Relaxed structures: P63mc BeO(10-10) on Fm-3m LiBr(100)

6 cells of BeO(10-10) on 5 of LiBr(100), with [1-210] along [001]; the film is strained by +3.9% and +1.2% in the plane and −0.9% along its normal. The learned potential PET-MAD placed the film on the substrate, for up to three pairs of terminations. DFT then relaxed up to 6 Å on each side of the interface, with the rest of the substrate held and the rest of the film rigid, and the same atoms of each slab alone.

The interface (84 Be, 35 Br, 35 Li and 84 O atoms), relaxed in r2SCAN+rVV10:
238
Lattice="3.8478 3.8478 0 -11.5434 7.6956 0 0 0 48" pbc="T T F"
Br -1.922 1.92 7.176
Br -5.77 5.768 7.176
Br -1.922 5.768 7.176
Br -9.618 9.615 7.176
Br -5.77 9.615 7.176
Li 0.002 0.001 7.411
Li -3.846 3.849 7.411
Li 0.002 3.849 7.411
Li -7.694 7.697 7.411
Li -3.846 7.697 7.411
Li -1.912 1.931 9.89
Li -5.76 5.779 9.89
Li -1.912 5.779 9.89
Li -9.608 9.627 9.89
Li -5.76 9.627 9.89
Br -3.846 3.845 9.973
Br 0.002 3.845 9.973
Br -7.694 7.692 9.973
Br -3.846 7.692 9.973
Br -7.694 11.54 9.973
Li 0 0 12.656
Br -1.924 1.924 12.656
Br 1.924 1.924 12.656
Li -3.848 3.848 12.656
Li 0 3.848 12.656
Br -5.772 5.772 12.656
Br -1.924 5.772 12.656
Li -7.696 7.696 12.656
Li -3.848 7.696 12.656
Br -5.772 9.62 12.656
Br 0 0 15.377
Li -1.924 1.924 15.377
Li 1.924 1.924 15.377
Br -3.848 3.848 15.377
Br 0 3.848 15.377
Li -5.772 5.772 15.377
Li -1.924 5.772 15.377
Br -7.696 7.696 15.377
Br -3.848 7.696 15.377
Li -5.772 9.62 15.377
Li 0 0 18.098
Br -1.924 1.924 18.098
Br 1.924 1.924 18.098
Li -3.848 3.848 18.098
Li 0 3.848 18.098
Br -5.772 5.772 18.098
Br -1.924 5.772 18.098
Li -7.696 7.696 18.098
Li -3.848 7.696 18.098
Br -5.772 9.62 18.098
Li -5.81 5.801 20.648
Li -9.615 9.606 20.644
Br -0.035 0.028 20.821
Br -7.706 7.703 20.788
Br -3.855 7.696 20.799
Li -5.777 9.627 20.84
Br 0.051 3.792 20.875
Br -3.916 3.91 20.855
Li -1.829 5.672 20.905
Li -2.043 2.04 20.984
Li -3.839 7.657 23.267
Li -7.706 11.515 23.276
Br -5.788 9.619 23.434
Br -1.954 5.782 23.532
Br -1.992 1.982 23.7
Br -9.463 9.433 23.927
Br -5.905 5.868 23.995
Li -4.139 4.022 24.138
Li -7.792 7.555 24.323
Li 0.244 3.428 24.379
O -4.348 4.172 26.334
O -7.597 7.416 26.325
Be 1.818 1.858 26.398
O 0.695 2.972 26.359
Be -6.481 6.309 26.411
O -1.159 0.976 26.483
O -2.475 6.141 26.49
O -5.657 9.322 26.484
Be -3.281 3.102 26.586
Be 3.75 3.765 26.636
Be -1.409 5.077 26.593
Be -4.594 8.261 26.63
Be -0.633 2.371 27.044
Be 1.296 4.299 27.046
O -6.969 4.885 27.041
Be -3.843 5.579 27.019
Be -8.963 6.866 27.018
Be -1.91 7.511 27.013
O -10.18 8.103 27.032
Be -7.047 8.782 27.02
O -8.28 10.002 27.043
O -1.848 3.6 27.059
O 0.069 5.517 27.057
O -5.062 6.792 27.054
O -0.239 2 28.669
O 1.667 3.907 28.67
Be -2.267 4.01 28.683
O -3.464 5.186 28.668
Be -7.38 5.301 28.66
Be -0.342 5.936 28.683
O -8.575 6.492 28.66
O -1.518 7.132 28.666
Be -5.479 7.202 28.662
O -6.672 8.394 28.662
Be -10.583 8.505 28.658
Be -8.683 10.404 28.66
Be -1.595 1.415 29.397
O -2.814 2.634 29.395
Be 0.322 3.345 29.403
Be -4.811 4.63 29.404
O -0.897 4.565 29.397
O -6.022 5.842 29.399
Be -2.887 6.555 29.388
Be -8.015 7.834 29.4
O -4.101 7.772 29.384
O -9.229 9.049 29.398
Be -6.089 9.756 29.386
O -7.308 10.977 29.38
Be -3.214 3.036 30.949
Be -1.29 4.96 30.949
Be -6.42 6.242 30.949
Be -4.497 8.166 30.949
Be -9.627 9.449 30.949
Be -7.703 11.373 30.949
O -1.214 1.033 30.953
O 0.71 2.957 30.953
O -4.421 4.239 30.953
O -2.497 6.163 30.953
O -7.627 7.446 30.953
O -5.703 9.37 30.953
Be -0.649 2.394 31.716
O -1.855 3.599 31.711
Be 1.275 4.318 31.716
O -6.985 4.881 31.711
O 0.069 5.523 31.711
Be -3.856 5.6 31.716
O -5.061 6.805 31.711
Be -8.986 6.883 31.716
Be -1.932 7.524 31.716
O -10.191 8.088 31.711
Be -7.062 8.807 31.716
O -8.267 10.012 31.711
O -0.252 1.995 33.261
O 1.672 3.919 33.261
Be -2.252 3.998 33.257
O -3.459 5.201 33.261
Be -7.382 5.28 33.257
Be -0.328 5.922 33.257
O -8.589 6.484 33.261
O -1.535 7.125 33.261
Be -5.458 7.204 33.257
O -6.665 8.408 33.261
Be -10.589 8.487 33.257
Be -8.665 10.411 33.257
Be -1.611 1.432 34.024
O -2.816 2.637 34.019
Be 0.313 3.356 34.024
Be -4.818 4.638 34.024
O -0.893 4.561 34.019
O -6.023 5.843 34.019
Be -2.894 6.562 34.024
Be -8.024 7.845 34.024
O -4.099 7.767 34.019
O -9.229 9.05 34.019
Be -6.1 9.769 34.024
O -7.306 10.974 34.019
O -1.214 1.033 35.57
Be -3.214 3.036 35.565
O 0.71 2.957 35.57
O -4.421 4.239 35.57
Be -1.29 4.96 35.565
Be -6.42 6.242 35.565
O -2.497 6.163 35.57
O -7.627 7.446 35.57
Be -4.497 8.166 35.565
Be -9.627 9.449 35.565
O -5.703 9.37 35.57
Be -7.703 11.373 35.565
Be -0.649 2.394 36.332
O -1.855 3.599 36.328
Be 1.275 4.318 36.332
O -6.985 4.881 36.328
O 0.069 5.523 36.328
Be -3.856 5.6 36.332
O -5.061 6.805 36.328
Be -8.986 6.883 36.332
Be -1.932 7.524 36.332
O -10.191 8.088 36.328
Be -7.062 8.807 36.332
O -8.267 10.012 36.328
O -0.249 1.994 37.885
O 1.675 3.917 37.885
Be -2.24 3.985 37.882
O -3.455 5.2 37.885
Be -7.371 5.267 37.882
Be -0.316 5.909 37.882
O -8.586 6.482 37.885
O -1.532 7.124 37.885
Be -5.447 7.191 37.882
O -6.662 8.406 37.885
Be -10.577 8.474 37.882
Be -8.653 10.398 37.882
Be -1.621 1.442 38.594
O -2.809 2.629 38.613
Be 0.303 3.366 38.594
Be -4.828 4.649 38.594
O -0.885 4.553 38.613
O -6.015 5.836 38.613
Be -2.904 6.573 38.594
O -4.091 7.76 38.613
Be -8.034 7.855 38.594
O -9.222 9.042 38.613
Be -6.11 9.779 38.594
O -7.298 10.966 38.613
O -1.21 1.029 40.227
O 0.714 2.953 40.227
O -4.417 4.235 40.227
O -2.493 6.159 40.227
O -7.623 7.442 40.227
O -5.699 9.366 40.227
Be -3.195 3.014 40.267
Be -1.272 4.938 40.267
Be -6.402 6.221 40.267
Be -4.478 8.145 40.267
Be -9.608 9.427 40.267
Be -7.684 11.351 40.267
Be -0.757 2.5 40.665
Be 1.167 4.424 40.665
Be -3.963 5.706 40.665
Be -9.094 6.989 40.665
Be -2.039 7.63 40.665
Be -7.17 8.913 40.665
O -1.82 3.562 40.864
O -6.95 4.844 40.864
O 0.104 5.486 40.864
O -5.026 6.768 40.864
O -10.157 8.051 40.864
O -8.233 9.975 40.864

The strained slab of P63mc BeO(10-10) alone (84 Be and 84 O atoms), relaxed in r2SCAN+rVV10:
168
Lattice="3.8478 3.8478 0 -11.5434 7.6956 0 0 0 28" pbc="T T F"
O -1.19 1.003 6.769
O 0.734 2.927 6.769
O -4.397 4.21 6.769
O -2.473 6.133 6.769
O -7.603 7.416 6.769
O -5.679 9.34 6.769
Be 1.795 1.866 6.959
Be -3.335 3.148 6.959
Be 3.719 3.79 6.959
Be -1.412 5.072 6.959
Be -6.542 6.355 6.959
Be -4.618 8.279 6.959
Be -0.643 2.38 7.358
O -1.867 3.604 7.402
Be 1.281 4.304 7.358
O -6.997 4.886 7.402
O 0.057 5.528 7.402
Be -3.849 5.586 7.358
O -5.074 6.811 7.402
Be -8.98 6.868 7.358
Be -1.925 7.51 7.358
O -10.204 8.093 7.402
Be -7.056 8.793 7.358
O -8.28 10.017 7.402
O -0.257 1.993 9.026
O 1.667 3.917 9.026
Be -2.275 4.012 9.039
O -3.463 5.2 9.026
Be -7.405 5.295 9.039
Be -0.351 5.936 9.039
O -8.593 6.482 9.026
O -1.539 7.124 9.026
Be -5.481 7.219 9.039
O -6.669 8.406 9.026
Be -10.612 8.501 9.039
Be -8.688 10.425 9.039
Be -1.609 1.422 9.754
O -2.828 2.641 9.752
Be 0.315 3.346 9.754
Be -4.816 4.629 9.754
O -0.904 4.565 9.752
O -6.034 5.848 9.752
Be -2.892 6.553 9.754
Be -8.022 7.835 9.754
O -4.11 7.772 9.752
O -9.241 9.054 9.752
Be -6.098 9.759 9.754
O -7.317 10.978 9.752
O -1.225 1.036 11.313
Be -3.224 3.04 11.308
O 0.699 2.96 11.313
O -4.431 4.243 11.313
Be -1.301 4.963 11.308
Be -6.431 6.246 11.308
O -2.507 6.167 11.313
O -7.638 7.449 11.313
Be -4.507 8.17 11.308
O -5.714 9.373 11.313
Be -9.637 9.453 11.308
Be -7.714 11.377 11.308
Be -0.66 2.398 12.076
O -1.865 3.603 12.071
Be 1.264 4.322 12.076
O -6.995 4.885 12.071
O 0.059 5.527 12.071
Be -3.866 5.604 12.076
O -5.072 6.809 12.071
Be -8.997 6.887 12.076
Be -1.942 7.528 12.076
O -10.202 8.092 12.071
Be -7.073 8.811 12.076
O -8.278 10.016 12.071
O -0.263 1.999 13.621
O 1.661 3.922 13.621
Be -2.263 4.002 13.617
O -3.469 5.205 13.621
Be -7.393 5.284 13.617
Be -0.339 5.926 13.617
O -8.6 6.488 13.621
O -1.545 7.129 13.621
Be -5.469 7.208 13.617
O -6.676 8.412 13.621
Be -10.599 8.491 13.617
Be -8.675 10.415 13.617
Be -1.622 1.436 14.384
O -2.827 2.641 14.379
Be 0.302 3.36 14.384
Be -4.828 4.642 14.384
O -0.903 4.564 14.379
O -6.033 5.847 14.379
Be -2.904 6.566 14.384
Be -8.035 7.849 14.384
O -4.109 7.771 14.379
O -9.24 9.054 14.379
Be -6.111 9.773 14.384
O -7.316 10.977 14.379
O -1.225 1.036 15.93
Be -3.224 3.04 15.925
O 0.699 2.96 15.93
O -4.431 4.243 15.93
Be -1.301 4.963 15.925
Be -6.431 6.246 15.925
O -2.507 6.167 15.93
O -7.638 7.449 15.93
Be -4.507 8.17 15.925
O -5.714 9.373 15.93
Be -9.637 9.453 15.925
Be -7.714 11.377 15.925
Be -0.66 2.398 16.692
O -1.865 3.603 16.688
Be 1.264 4.322 16.692
O -6.995 4.885 16.688
O 0.059 5.527 16.688
Be -3.866 5.604 16.692
O -5.072 6.809 16.688
Be -8.997 6.887 16.692
Be -1.942 7.528 16.692
O -10.202 8.092 16.688
Be -7.073 8.811 16.692
O -8.278 10.016 16.688
O -0.259 1.997 18.245
O 1.665 3.921 18.245
Be -2.251 3.989 18.242
O -3.466 5.204 18.245
Be -7.381 5.271 18.242
Be -0.327 5.912 18.242
O -8.596 6.486 18.245
O -1.542 7.128 18.245
Be -5.457 7.195 18.242
O -6.672 8.41 18.245
Be -10.588 8.478 18.242
Be -8.664 10.402 18.242
Be -1.632 1.446 18.954
O -2.819 2.633 18.973
Be 0.292 3.37 18.954
O -0.895 4.557 18.973
Be -4.838 4.652 18.954
O -6.026 5.84 18.973
Be -2.914 6.576 18.954
O -4.102 7.764 18.973
Be -8.045 7.859 18.954
O -9.232 9.046 18.973
Be -6.121 9.783 18.954
O -7.308 10.97 18.973
O -1.221 1.033 20.587
Be -3.206 3.018 20.627
O 0.703 2.957 20.587
O -4.427 4.239 20.587
Be -1.282 4.942 20.627
Be -6.412 6.224 20.627
O -2.503 6.163 20.587
O -7.634 7.446 20.587
Be -4.489 8.148 20.627
Be -9.619 9.431 20.627
O -5.71 9.37 20.587
Be -7.695 11.355 20.627
Be -0.767 2.504 21.025
Be 1.157 4.428 21.025
Be -3.974 5.71 21.025
Be -9.104 6.993 21.025
Be -2.05 7.634 21.025
Be -7.18 8.917 21.025
O -1.83 3.566 21.224
O -6.961 4.848 21.224
O 0.094 5.49 21.224
O -5.037 6.772 21.224
O -10.167 8.055 21.224
O -8.243 9.979 21.224
